Relaxed structures from a DFT study of a regular O atom near the interface of amorphous HfO2 on amorphous InGa3Zn2O8

They can include metastable forms and reference structures, such as a clean host or a free molecule. Learned potentials proposed many of the starting structures, and made any amorphous part.

A reaction's end (Ga30HHf40In10O160Zn20, charge +1), relaxed in r2SCAN:
261
Lattice="11 0 0 0 11 0 0 0 25.96" pbc="T T T"
Ga 0.878 4.899 0.183
O 5.775 8.834 0.321
O 0.773 1.293 0.389
H 8.056 3.739 0.402
Ga 1.704 9.317 0.468
O 4.12 0.06 0.612
O 0.526 7.912 0.644
O 4.473 5.709 0.675
O 10.124 5.75 0.782
O 3.279 8.388 0.885
Zn 4.754 1.875 1.008
In 9.887 2.288 1.178
O 7.818 9.814 1.388
Zn 7.346 0.757 1.707
O 1.746 5.495 1.706
O 7.188 5.931 1.739
Zn 7.085 7.95 1.694
Ga 4.599 9.674 1.864
In 9.867 9.757 1.892
O 1.015 10.29 1.922
Zn 5.682 4.642 2.035
O 6.148 2.689 2.083
Ga 1.501 1.214 2.162
O 3.185 2.033 2.223
O 8.748 3.644 2.343
Ga 0.311 6.834 2.251
O 0.59 2.904 2.433
O 9.448 7.686 2.446
O 9.337 0.785 2.508
Ga 8.895 5.51 2.534
In 3.338 6.786 2.51
Zn 2.664 3.841 2.683
O 5.16 7.976 2.845
O 5.845 0.025 2.876
O 1.575 7.833 3.163
O 4.223 4.936 3.348
O 3.413 10.097 3.308
Zn 7.47 2.832 3.547
O 10.592 5.594 3.469
Zn 4.101 0.901 3.669
Ga 1.595 9.637 3.724
Ga 0.265 3.98 3.926
O 1.23 0.67 4.062
O 10.275 9.662 4.104
O 8.209 6.01 4.287
Ga 6.779 10.601 4.404
In 10.107 0.768 4.537
In 9.078 7.925 4.527
O 1.974 4.16 4.591
O 7.106 8.823 4.592
Ga 5.442 7.837 4.665
O 8.021 0.944 4.911
O 3.394 6.858 4.881
O 10.252 2.918 5.031
O 6.611 3.523 5.069
O 3.75 1.85 5.25
Ga 3.512 5.026 5.167
Ga 7.217 5.154 5.528
O 1.688 9.325 5.593
O 5.866 6.381 5.674
O 5.899 0.142 5.932
In 1.95 1.213 6.019
Zn 5.082 2.847 6.142
Ga 2.761 7.988 6.157
O 4.587 8.637 6.324
O 9.767 7.866 6.477
O 10.861 0.328 6.573
Zn 0.028 9.32 6.62
Ga 7.454 1.041 6.733
Ga 10.465 3.355 6.806
O 4.115 4.474 6.835
Ga 4.754 10.331 7.088
O 1.11 2.659 7.286
O 10.537 5.106 7.297
O 7.927 5.164 7.258
Zn 5.668 7.182 7.383
O 3.064 10.994 7.41
O 6.328 2.265 7.546
O 9.114 2.279 7.571
Ga 9.133 6.57 7.617
O 2.031 7.402 7.731
O 8.337 10.71 7.756
Ga 9.941 0.589 8.214
O 7.403 7.612 8.22
Zn 0.931 5.845 8.285
In 7.708 3.561 8.646
O 0.394 9.806 8.648
O 5.791 10.375 8.593
Ga 4.236 4.629 8.77
Ga 7.456 9.39 8.837
O 4.558 6.608 8.865
Ga 2.203 10.308 8.895
Zn 1.772 2.636 9.014
Zn 5.47 1.492 9.155
O 3.782 2.843 9.152
O 10.21 6.872 9.207
Ga 2.86 7.355 9.459
O 6.04 4.583 9.601
O 2.37 5.447 9.616
O 3.471 9.14 9.563
O 1.956 0.752 9.968
O 9.91 0.986 10.043
Ga 10.725 8.669 9.991
O 7.179 2.019 10.068
O 8.955 9.306 10.116
In 6.34 6.625 10.167
O 8.875 4.139 10.431
O 6.437 8.82 10.477
O 1.335 7.835 10.606
Ga 9.559 5.854 10.67
Ga 4.87 9.865 10.653
O 4.851 0.686 10.776
O 1.13 3.124 10.751
Ga 8.309 0.924 11.015
Zn 0.492 0.443 11.138
In 3.323 1.979 11.195
O 8.154 6.841 11.186
Ga 1.843 4.776 11.414
Zn 7.187 3.474 11.491
O 3.546 4.005 11.705
O 10.973 5.311 11.697
Ga 7.963 8.795 11.674
O 5.069 6.683 11.835
O 0.087 9.613 11.877
In 10.247 3.152 12.015
O 7.731 10.671 12.226
O 4.5 9.355 12.368
O 8.318 2.116 12.502
Ga 4.735 5.067 12.51
Ga 1.133 8.057 12.493
O 10.957 1.306 12.809
O 2.114 6.338 12.832
O 2.802 0.952 12.93
O 6.271 4.165 12.959
Zn 5.681 8.052 13.162
O 1.284 3.73 13.314
O 10.588 7.402 13.405
O 7.578 8.24 13.363
Zn 10.364 10.44 13.466
Zn 3.476 10.243 13.61
O 9.708 4.199 13.854
Hf 0.252 5.519 13.867
Hf 7.421 0.832 14.079
Hf 1.534 1.945 14.091
O 2.101 8.64 14.068
O 4.328 5.255 14.373
Zn 8.918 7.456 14.488
O 5.718 2.057 14.69
Hf 3.179 6.925 14.691
O 8.94 10.721 14.754
Hf 5.8 4.048 15.004
O 4.909 7.965 14.953
O 0.56 10.89 15.059
O 6.121 10.648 15.252
O 8.434 2.176 15.366
O 1.674 5.652 15.361
O 2.988 2.425 15.506
O 3.344 10.582 15.515
O 7.371 5.093 15.626
O 10.097 5.971 15.639
O 0.331 2.309 15.725
Hf 9.178 4.102 15.857
Hf 9.938 0.919 16.113
Hf 4.599 1.031 16.099
O 7.94 7.948 16.091
Hf 1.595 9.509 16.105
Hf 6.147 8.899 16.386
O 2.678 7.671 16.594
O 0.006 8.176 16.642
O 5.44 3.981 17.011
Hf 0.716 6.27 17.042
Hf 1.812 3.035 17.148
O 10.951 4.142 17.129
O 5.459 7.212 17.529
O 10.132 10.454 17.499
O 5.956 1.234 17.607
Hf 9.14 8.595 17.616
O 8.444 4.347 17.815
Hf 6.795 5.648 17.753
O 7.502 9.773 17.839
O 3.51 1.926 17.89
O 9.51 1.89 17.922
O 4.953 9.727 17.936
O 2.189 10.107 17.869
O 2.193 4.872 18.001
Hf 3.661 8.115 18.415
O 1.053 1.791 18.538
O 8.215 6.949 18.595
Hf 5.299 2.864 18.783
O 10.761 5.81 18.857
Hf 10.03 3.7 18.956
O 1.627 7.567 18.985
Hf 6.395 10.932 19.2
Hf 10.041 0.449 19.271
Hf 2.681 0.529 19.284
O 6.056 4.824 19.407
O 10.116 8.534 19.461
O 3.802 6.478 19.652
O 6.941 2.173 19.811
Hf 1.756 5.665 19.894
O 4.652 0.94 19.98
O 3.231 9.457 20.088
O 8.332 10.826 20.141
Hf 9.456 6.665 20.199
O 0.777 10.842 20.154
O 0.742 3.911 20.284
O 4.192 3.436 20.416
O 9.821 2.125 20.517
O 8.974 4.668 20.539
Hf 0.954 8.832 20.521
O 6.15 9.68 20.885
O 2.385 1.61 21.125
Hf 4.701 5.306 21.127
Hf 7.621 3.271 21.337
O 0.326 6.809 21.251
Hf 0.584 2.307 21.508
O 8.205 7.615 21.464
O 2.621 5.591 21.717
Hf 4.347 9.081 21.829
Hf 8.121 9.632 21.826
O 10.27 9.552 21.865
Hf 4.223 2.014 21.991
O 6.648 4.938 21.967
O 5.219 7.175 21.954
O 2.241 8.459 22.131
O 6.246 2.122 22.511
O 4.285 10.972 22.504
O 4.26 4.001 22.893
Hf 7.017 6.751 22.908
O 8.595 2.924 23.116
O 0.474 3.493 23.103
Hf 1.59 6.764 23.051
O 0.416 0.978 23.214
O 7.037 8.733 23.461
O 8.659 10.681 23.516
Hf 10.727 10.147 23.739
O 8.817 6.033 23.794
O 0.197 8.151 23.846
O 3.193 1.685 23.986
Hf 9.771 4.276 24.03
O 4.213 8.889 23.964
O 3.091 6.365 24.37
Hf 7.004 2.074 24.468
O 0.356 5.747 24.491
O 5.838 6.1 24.515
Hf 3.943 10.82 24.55
O 6.113 0.241 24.73
Hf 1.331 2.135 24.664
Hf 4.124 4.497 24.804
O 1.858 10.248 24.849
Hf 7.596 9.766 25.212
O 5.39 2.965 25.344
Hf 10.048 7.342 25.317
O 2.331 3.822 25.45
O 7.987 3.969 25.413
Hf 4.513 7.49 25.399
O 9.785 9.59 25.528
O 10.713 3.412 25.57
O 8.085 7.685 25.689
Zn 7.334 5.835 25.762
O 8.22 1.312 25.953

A reaction's end (Ga30HHf40In10O160Zn20, charge +1), relaxed in r2SCAN:
261
Lattice="11 0 0 0 11 0 0 0 25.96" pbc="T T T"
O 6.171 8.398 0.014
O 0.618 1.463 0.406
Ga 1.767 9.423 0.536
H 10.066 5.088 0.557
O 4.372 10.988 0.656
O 4.469 5.74 0.765
O 0.411 8.12 0.795
O 9.913 6.013 0.922
O 3.367 8.475 0.88
Zn 4.789 1.887 1.007
In 9.813 2.498 1.167
O 7.699 9.995 1.217
O 1.733 5.553 1.514
Zn 7.303 0.879 1.653
O 7.105 5.889 1.73
Zn 7.019 8.017 1.79
In 9.74 9.83 1.851
O 0.984 10.397 1.927
O 6.22 2.644 2.141
Zn 5.653 4.576 2.069
Ga 4.49 9.787 2.087
Ga 1.402 1.296 2.172
O 3.155 2.019 2.173
Ga 0.468 6.798 2.197
O 8.911 7.866 2.434
O 9.318 0.882 2.496
O 0.604 3.021 2.483
In 3.421 6.769 2.466
O 8.898 3.79 2.602
Ga 8.771 5.682 2.633
Zn 2.579 3.811 2.755
O 5.189 8.097 2.851
O 5.771 0.069 2.977
O 1.671 7.86 3.102
O 4.167 4.902 3.366
O 3.305 10.181 3.447
O 10.556 5.836 3.473
Zn 7.541 2.877 3.628
Zn 4.048 1.009 3.717
Ga 1.466 9.666 3.737
Ga 0.098 4.119 3.91
O 10.308 9.666 4
O 1.164 0.746 4.084
O 8.181 6.084 4.391
In 10.072 0.82 4.527
Ga 6.715 10.683 4.482
O 1.837 4.373 4.569
In 9.011 8.024 4.556
Ga 5.402 7.893 4.718
O 7.043 8.914 4.726
O 3.45 6.931 4.857
O 8.003 0.988 4.955
O 10.203 2.994 5.054
O 6.567 3.575 5.087
O 3.642 2.024 5.238
Ga 3.437 5.077 5.178
Ga 7.172 5.191 5.593
O 1.604 9.313 5.589
O 5.846 6.438 5.718
O 5.825 0.282 5.979
In 1.893 1.258 6.033
Ga 2.743 8.032 6.14
Zn 5.04 2.902 6.174
O 4.551 8.704 6.351
O 9.725 7.93 6.493
O 10.813 0.346 6.57
Zn 0.018 9.334 6.706
Ga 7.436 1.121 6.782
Ga 10.426 3.415 6.824
O 4.051 4.536 6.841
Ga 4.728 10.388 7.125
O 1.051 2.684 7.314
O 7.914 5.198 7.3
O 10.517 5.169 7.292
O 3.018 0.028 7.394
Zn 5.644 7.249 7.418
O 6.297 2.343 7.577
O 9.078 2.324 7.586
Ga 9.109 6.622 7.635
O 2.026 7.43 7.715
O 8.304 10.765 7.78
Ga 9.916 0.641 8.219
O 7.395 7.653 8.228
Zn 0.918 5.883 8.286
O 5.777 10.41 8.616
In 7.68 3.61 8.692
O 0.389 9.824 8.667
Ga 4.194 4.668 8.782
O 4.541 6.657 8.884
Ga 7.445 9.425 8.856
Ga 2.19 10.343 8.903
Zn 1.759 2.663 9.024
O 3.76 2.866 9.14
Zn 5.455 1.547 9.183
O 10.199 6.903 9.224
Ga 2.85 7.393 9.451
O 5.996 4.62 9.6
O 2.365 5.463 9.596
O 3.463 9.182 9.554
O 1.939 0.781 9.973
O 9.915 1.012 10.05
Ga 10.715 8.692 10.018
O 7.176 2.04 10.088
O 8.942 9.338 10.126
In 6.326 6.642 10.182
O 8.867 4.16 10.45
O 6.425 8.834 10.483
O 1.344 7.841 10.601
Ga 9.557 5.87 10.691
Ga 4.865 9.892 10.661
O 4.836 0.713 10.784
O 1.137 3.145 10.77
Ga 8.308 0.923 11.013
Zn 0.492 0.442 11.158
In 3.306 2.002 11.204
O 8.148 6.861 11.19
Ga 1.85 4.813 11.409
Zn 7.226 3.465 11.547
O 3.546 4.027 11.685
O 10.979 5.319 11.697
Ga 7.953 8.802 11.687
O 5.07 6.687 11.853
O 0.077 9.598 11.856
In 10.275 3.136 12.019
O 7.704 10.674 12.216
O 4.504 9.363 12.369
O 8.35 2.097 12.504
Ga 4.746 5.062 12.512
Ga 1.137 8.039 12.492
O 10.976 1.285 12.836
O 2.111 6.318 12.817
O 2.805 0.935 12.917
O 6.259 4.143 12.971
Zn 5.687 8.059 13.164
O 1.292 3.714 13.347
O 10.592 7.399 13.409
O 7.589 8.246 13.386
Zn 10.353 10.395 13.463
Zn 3.453 10.218 13.612
O 9.718 4.183 13.821
Hf 0.258 5.51 13.875
Hf 7.428 0.805 14.078
Hf 1.569 1.933 14.102
O 2.112 8.612 14.052
O 4.308 5.234 14.361
Zn 8.928 7.442 14.514
O 5.745 2.022 14.689
Hf 3.188 6.913 14.689
O 8.915 10.655 14.747
O 4.928 7.93 14.948
Hf 5.752 4.011 15.027
O 0.514 10.76 15.046
O 6.119 10.606 15.232
O 8.491 2.122 15.345
O 1.681 5.659 15.367
O 3.06 2.439 15.485
O 3.29 10.578 15.507
O 7.352 5.044 15.601
O 10.095 5.936 15.626
O 0.438 2.146 15.79
Hf 9.154 4.07 15.815
Hf 9.951 0.823 16.11
Hf 4.612 0.969 16.085
Hf 1.581 9.453 16.132
O 7.962 7.82 16.152
Hf 6.189 8.847 16.364
O 2.723 7.667 16.587
O 0.009 8.098 16.694
O 5.418 3.956 17.012
Hf 1.862 2.978 17.147
O 10.988 4.103 17.055
Hf 0.707 6.198 17.071
O 5.506 7.194 17.541
O 10.132 10.372 17.517
O 5.986 1.22 17.568
O 8.477 4.264 17.744
Hf 9.157 8.475 17.711
Hf 6.89 5.639 17.767
O 4.952 9.731 17.84
O 7.516 9.691 17.829
O 3.522 1.842 17.871
O 9.552 1.825 17.897
O 2.139 10.101 17.886
O 2.212 4.803 18.024
Hf 3.726 8.074 18.398
O 1.078 1.83 18.619
O 8.275 6.835 18.685
Hf 5.32 2.846 18.76
Hf 10.1 3.638 18.904
O 10.797 5.737 18.918
O 1.686 7.493 18.956
Hf 6.418 10.913 19.122
Hf 10.076 0.412 19.265
Hf 2.698 0.489 19.299
O 6.092 4.786 19.384
O 10.166 8.396 19.509
O 3.867 6.455 19.656
O 6.95 2.112 19.775
Hf 1.828 5.611 19.909
O 4.671 0.906 19.966
O 3.299 9.412 20.046
O 8.341 10.796 20.072
O 0.792 10.781 20.176
O 8.919 4.521 20.309
O 4.205 3.407 20.38
O 0.76 3.919 20.415
Hf 9.501 6.487 20.446
Hf 0.995 8.761 20.439
O 9.891 2.073 20.49
O 6.126 9.633 20.76
Hf 4.807 5.278 21.107
O 2.42 1.548 21.159
Hf 7.693 3.194 21.283
O 0.444 6.795 21.27
O 8.062 7.62 21.325
Hf 0.627 2.273 21.532
O 2.712 5.588 21.742
Hf 8.013 9.58 21.715
Hf 4.411 8.983 21.816
O 10.186 9.428 21.835
Hf 4.321 1.926 21.926
O 6.701 4.861 21.952
O 5.297 7.105 22.001
O 2.323 8.447 22.076
O 6.317 2.102 22.497
O 4.421 10.877 22.496
O 9.195 5.722 22.599
O 4.321 3.908 22.832
O 8.803 2.73 22.948
Hf 7.216 6.639 22.948
Hf 1.695 6.799 23.014
O 0.481 0.83 23.162
O 0.589 3.297 23.285
O 6.97 8.73 23.348
O 8.577 10.715 23.397
Hf 10.548 10.152 23.599
Hf 9.773 4.28 23.84
O 3.365 1.607 23.941
O 0.412 8.302 23.919
O 4.157 8.835 24.007
Hf 7.192 2.224 24.414
O 0.346 5.85 24.468
O 5.773 5.946 24.477
O 3.033 6.224 24.463
Hf 4.107 10.79 24.546
Hf 1.493 1.848 24.644
O 6.182 0.296 24.724
Hf 4.263 4.41 24.69
O 8.33 6.953 24.765
O 8.021 4.096 24.889
Hf 7.476 9.804 25.061
O 2.022 10.556 25.056
Hf 10.181 7.449 25.263
O 5.497 2.977 25.399
O 2.481 3.604 25.389
Hf 4.549 7.398 25.39
O 9.587 9.464 25.404
O 10.603 3.885 25.764
Ga 1.248 4.858 25.837
Zn 7.279 5.597 25.819
O 8.307 1.492 25.927

A reaction's end (Ga30HHf40In10O160Zn20, charge +1), relaxed in HSE06:
261
Lattice="11 0 0 0 11 0 0 0 25.96" pbc="T T T"
Ga 0.866 4.854 0.179
H 8.053 3.768 0.299
O 0.697 1.342 0.406
Ga 1.808 9.347 0.565
O 4.287 10.974 0.649
O 4.535 5.739 0.705
O 0.565 8.014 0.786
O 10.266 5.845 0.94
O 3.458 8.456 0.899
Zn 4.74 1.878 0.998
In 9.857 2.339 1.152
O 7.671 9.949 1.298
Zn 7.278 0.849 1.691
O 1.836 5.481 1.668
O 7.185 5.879 1.744
Zn 7.069 7.997 1.865
In 9.757 9.794 1.865
O 1.008 10.341 1.944
O 6.202 2.621 2.112
Zn 5.713 4.581 2.079
Ga 4.487 9.783 2.101
Ga 1.441 1.255 2.183
O 3.165 2.018 2.212
Ga 0.513 6.749 2.256
O 0.591 2.982 2.443
O 8.818 3.696 2.401
In 3.47 6.763 2.442
O 9.047 7.794 2.354
O 9.331 0.815 2.503
Ga 8.91 5.58 2.526
Zn 2.647 3.838 2.709
O 5.205 8.089 2.864
O 5.767 0.051 2.991
O 1.714 7.834 3.131
O 4.241 4.928 3.361
O 10.604 5.741 3.526
O 3.31 10.176 3.453
Zn 7.543 2.869 3.593
Zn 4.063 0.995 3.741
Ga 1.485 9.631 3.743
Ga 0.218 4.054 3.935
O 10.306 9.622 4.001
O 1.17 0.729 4.094
O 8.22 6.019 4.293
In 10.089 0.773 4.54
In 9.057 7.935 4.51
Ga 6.753 10.638 4.47
O 1.94 4.277 4.572
O 7.098 8.866 4.637
Ga 5.431 7.872 4.718
O 8.027 0.949 4.947
O 3.485 6.911 4.877
O 10.236 2.964 5.035
O 6.603 3.562 5.066
Ga 3.499 5.07 5.165
O 3.686 1.942 5.304
Ga 7.232 5.177 5.549
O 1.615 9.283 5.59
O 5.918 6.431 5.704
O 5.874 0.212 5.975
In 1.91 1.218 6.045
Ga 2.771 8.021 6.142
Zn 5.075 2.898 6.177
O 4.585 8.682 6.341
O 9.736 7.884 6.457
O 10.815 0.313 6.569
Zn 0.024 9.3 6.706
Ga 7.449 1.081 6.772
Ga 10.443 3.388 6.815
O 4.104 4.536 6.832
Ga 4.748 10.363 7.123
O 1.053 2.63 7.315
O 10.545 5.135 7.292
O 7.95 5.172 7.269
Zn 5.675 7.204 7.416
O 3.031 10.978 7.396
O 6.33 2.312 7.568
O 9.093 2.31 7.579
Ga 9.124 6.601 7.627
O 2.052 7.423 7.714
O 8.317 10.743 7.781
Ga 9.917 0.631 8.211
O 7.413 7.637 8.226
Zn 0.925 5.892 8.285
O 5.794 10.396 8.609
In 7.694 3.599 8.683
O 0.411 9.807 8.669
Ga 4.22 4.667 8.776
O 4.553 6.65 8.888
Ga 7.454 9.403 8.855
Ga 2.207 10.331 8.919
Zn 1.78 2.658 9.024
O 3.776 2.877 9.147
Zn 5.478 1.536 9.185
O 10.204 6.891 9.212
Ga 2.858 7.386 9.452
O 6.022 4.634 9.563
O 2.375 5.465 9.597
O 3.469 9.171 9.586
O 1.956 0.779 9.975
O 9.907 0.99 10.038
Ga 10.727 8.69 10.02
O 7.181 2.055 10.095
O 8.951 9.317 10.125
In 6.326 6.638 10.199
O 8.87 4.158 10.445
O 6.431 8.828 10.479
O 1.344 7.837 10.6
Ga 9.557 5.866 10.68
Ga 4.874 9.884 10.68
O 4.828 0.703 10.769
O 1.124 3.15 10.761
Ga 8.312 0.941 11.017
Zn 0.489 0.456 11.144
In 3.322 2 11.204
O 8.15 6.856 11.171
Ga 1.845 4.81 11.399
Zn 7.25 3.482 11.569
O 3.533 4.021 11.69
O 10.982 5.33 11.688
Ga 7.956 8.809 11.677
O 5.09 6.676 11.87
O 0.094 9.61 11.85
In 10.291 3.148 12.034
O 7.703 10.689 12.21
O 4.535 9.38 12.394
O 8.373 2.105 12.504
Ga 4.725 5.06 12.524
Ga 1.143 8.049 12.491
O 0.005 1.3 12.833
O 2.111 6.332 12.818
O 2.832 0.968 12.933
O 6.218 4.111 12.977
Zn 5.7 8.059 13.192
O 1.282 3.732 13.344
O 10.599 7.421 13.401
O 7.604 8.249 13.363
Zn 10.386 10.42 13.468
Zn 3.463 10.235 13.626
O 9.71 4.212 13.8
Hf 0.255 5.535 13.859
Hf 7.426 0.809 14.089
Hf 1.584 1.96 14.106
O 2.116 8.631 14.053
O 4.291 5.25 14.366
Zn 8.927 7.482 14.525
O 5.744 2.026 14.716
Hf 3.182 6.936 14.7
O 8.926 10.688 14.739
Hf 5.718 4.017 15.04
O 4.923 7.948 14.97
O 0.51 10.768 15.072
O 8.494 2.141 15.339
O 6.127 10.625 15.283
O 1.658 5.697 15.357
O 3.055 2.469 15.504
O 3.297 10.602 15.527
O 7.305 5.067 15.587
O 10.071 5.963 15.603
O 0.446 2.154 15.785
Hf 9.114 4.111 15.784
Hf 9.947 0.847 16.116
Hf 4.608 0.995 16.114
Hf 1.582 9.462 16.148
O 7.956 7.912 16.152
Hf 6.166 8.865 16.426
O 2.709 7.684 16.596
O 10.994 8.12 16.713
O 5.41 3.936 17.03
O 10.942 4.112 17.033
Hf 0.667 6.206 17.058
Hf 1.83 2.988 17.156
O 5.477 7.184 17.548
O 10.086 10.395 17.53
O 5.941 1.203 17.632
O 8.433 4.275 17.7
Hf 9.13 8.501 17.74
Hf 6.836 5.62 17.793
O 9.517 1.834 17.907
O 3.486 1.871 17.894
O 4.941 9.704 17.937
O 7.476 9.689 17.918
O 2.15 10.103 17.895
O 2.159 4.831 18.003
Hf 3.683 8.076 18.424
O 1.033 1.803 18.595
O 8.238 6.842 18.665
Hf 5.274 2.841 18.802
Hf 10.039 3.648 18.879
O 10.75 5.759 18.895
O 1.653 7.516 18.981
Hf 6.387 10.924 19.215
Hf 10.056 0.43 19.273
Hf 2.649 0.506 19.315
O 6.043 4.776 19.407
O 10.131 8.427 19.548
O 3.817 6.446 19.662
O 6.896 2.105 19.828
Hf 1.771 5.628 19.902
O 4.606 0.928 20.001
O 3.251 9.408 20.092
O 8.344 10.805 20.127
O 8.824 4.511 20.235
O 0.766 10.78 20.17
O 0.701 3.917 20.326
O 4.165 3.437 20.418
Hf 9.463 6.49 20.406
O 9.82 2.089 20.522
Hf 0.965 8.767 20.493
O 6.137 9.749 20.955
O 2.338 1.608 21.147
Hf 4.725 5.312 21.146
Hf 7.626 3.245 21.305
O 0.408 6.799 21.258
O 8.06 7.681 21.296
Hf 0.545 2.329 21.53
O 2.648 5.587 21.736
Hf 4.363 9.048 21.847
Hf 8.101 9.622 21.8
O 10.25 9.498 21.927
Hf 4.197 1.993 21.968
O 6.622 4.882 21.957
O 5.301 7.178 21.976
O 2.277 8.441 22.151
O 9.145 5.672 22.418
O 6.216 2.103 22.511
O 4.2 10.957 22.526
O 4.231 3.951 22.881
Hf 7.227 6.656 22.871
Hf 1.625 6.768 23.047
O 8.569 2.923 23.111
O 0.394 3.502 23.14
O 0.396 0.953 23.249
O 7.236 8.654 23.495
O 8.647 10.743 23.509
Hf 10.643 10.156 23.729
Hf 9.651 4.455 23.917
O 0.295 8.201 23.943
O 3.127 1.704 24.021
O 4.298 8.929 24.01
Hf 7.015 2.129 24.423
O 5.768 5.965 24.403
O 3.101 6.362 24.393
O 0.322 5.798 24.515
Hf 3.879 10.858 24.55
O 6.082 0.273 24.69
Hf 1.247 2.197 24.663
Hf 4.13 4.481 24.749
O 8.543 6.441 24.662
O 1.916 10.265 24.958
Hf 7.491 9.89 25.139
O 7.924 3.97 25.322
Hf 4.602 7.46 25.335
O 5.37 2.962 25.376
O 2.312 3.838 25.438
Hf 10.2 7.37 25.392
O 9.587 9.391 25.516
O 10.641 3.501 25.558
Zn 7.098 5.816 25.82
O 8.212 1.345 25.915
O 6.354 8.248 25.955
